Relaxed point defects in MgHfSc6As8O32 (I-42m)

Each is one defect in a periodic cell, named by the atoms that it adds and removes. Nearby atoms may have rearranged, and its site needn't be the most stable one. Unless it was free, the lattice is the bulk crystal's, which may come from another functional.

One O vacancy (As16Hf2Mg2O63Sc12), relaxed in r2SCAN:
95
Lattice="9.4909 0 0 0 -9.4909 0 9.4909 -9.4909 -12.2576" pbc="T T T"
O 17.543 -17.468 -11.891
O 11.005 -10.929 -11.891
O 15.729 -15.701 -11.828
O 12.772 -12.744 -11.828
O 13.371 -18.066 -11.15
O 10.407 -15.102 -11.15
O 18.108 -13.33 -11.136
O 15.143 -10.365 -11.136
As 16.659 -16.629 -10.744
Sc 11.96 -16.513 -10.733
As 11.844 -11.814 -10.744
Sc 16.759 -11.714 -10.695
O 13.412 -15.06 -10.387
O 15.161 -13.312 -10.398
O 8.71 -10.271 -10.293
O 8.075 -15.753 -9.626
O 10.97 -12.72 -9.628
O 12.719 -10.907 -9.626
O 15.753 -8.012 -9.628
As 9.699 -9.283 -9.27
Sc 9.503 -14.213 -9.2
As 14.3 -14.173 -9.211
Sc 14.26 -9.478 -9.2
O 11.012 -15.713 -8.834
O 8.023 -12.732 -8.785
O 15.741 -10.958 -8.785
O 12.759 -7.97 -8.834
O 15.182 -15.115 -8.167
O 13.357 -13.29 -8.167
O 10.341 -10.374 -8.008
O 8.607 -8.641 -8.008
As 7.115 -11.867 -7.661
Sc 11.867 -11.842 -7.674
Sc 7.14 -7.115 -7.674
As 11.907 -7.075 -7.675
O 10.401 -13.353 -7.26
O 13.34 -10.339 -7.263
O 5.629 -8.581 -7.26
O 8.643 -5.642 -7.263
O 10.985 -7.997 -6.593
O 6.241 -12.741 -6.534
O 8.01 -10.971 -6.536
O 12.77 -6.212 -6.539
Mg 14.257 -14.215 -6.162
Hf 9.489 -9.492 -6.211
As 9.513 -14.237 -6.134
As 14.236 -9.469 -6.134
O 12.767 -12.742 -5.759
O 6.239 -6.215 -5.759
O 10.975 -10.963 -5.695
O 8.018 -8.006 -5.695
O 8.629 -13.338 -5.02
O 5.644 -10.353 -5.02
O 13.338 -8.599 -4.999
O 10.383 -5.643 -4.999
Sc 7.094 -11.888 -4.615
As 11.904 -11.888 -4.613
As 7.094 -7.078 -4.613
Sc 11.888 -7.094 -4.586
O 8.618 -10.364 -4.266
O 10.376 -8.606 -4.281
O 3.821 -5.669 -4.089
O 5.642 -3.849 -4.13
O 3.294 -10.996 -3.482
O 6.206 -7.964 -3.485
O 7.985 -6.196 -3.482
O 11.018 -3.285 -3.485
Sc 4.752 -9.481 -3.068
As 9.5 -9.481 -3.12
As 4.742 -4.749 -3.059
Sc 9.501 -4.739 -3.068
O 6.26 -10.944 -2.675
O 8.038 -3.23 -2.675
O 3.199 -8.067 -2.594
O 10.915 -6.292 -2.594
O 10.4 -10.373 -2.031
O 8.609 -8.582 -2.031
O 5.622 -5.616 -1.883
O 3.875 -3.869 -1.883
Sc 7.166 -7.129 -1.552
As 7.139 -2.352 -1.557
Sc 2.362 -2.325 -1.552
As 2.314 -7.177 -1.471
O 5.649 -8.581 -1.127
O 8.589 -5.586 -1.122
O 0.91 -3.842 -1.127
O 3.905 -0.902 -1.122
O 6.223 -3.268 -0.473
O 3.269 -6.222 -0.42
O 8.003 -1.488 -0.415
O 1.48 -8.011 -0.256
Mg 9.428 -9.554 -0.138
As 4.771 -9.478 -0.005
As 0.013 -4.72 -0.005
Hf 4.78 -4.711 -0.009
